Relaxed crystal structures

ScNbO4 (Cmc21), relaxed in r2SCAN:
{"group": "Cmc2_1", "cell": {"a": 3.689, "b": 15.842, "c": 5.205}, "sites": [["Sc", "4a", 0, 0.2104, 0], ["Nb", "4a", 0, 0.4125, 0.0877], ["O", "4a", 0, 0.1071, 0.697], ["O", "4a", 0, 0.2894, 0.3136], ["O", "4a", 0, 0.3326, 0.8083], ["O", "4a", 0, 0.4899, 0.4113]]}

ScTaO4 (Cmc21), relaxed in r2SCAN:
{"group": "Cmc2_1", "cell": {"a": 3.725, "b": 15.629, "c": 5.211}, "sites": [["Sc", "4a", 0, 0.2102, 0], ["Ta", "4a", 0, 0.4125, 0.0917], ["O", "4a", 0, 0.1076, 0.6848], ["O", "4a", 0, 0.292, 0.3128], ["O", "4a", 0, 0.3311, 0.8078], ["O", "4a", 0, 0.4879, 0.4063]]}
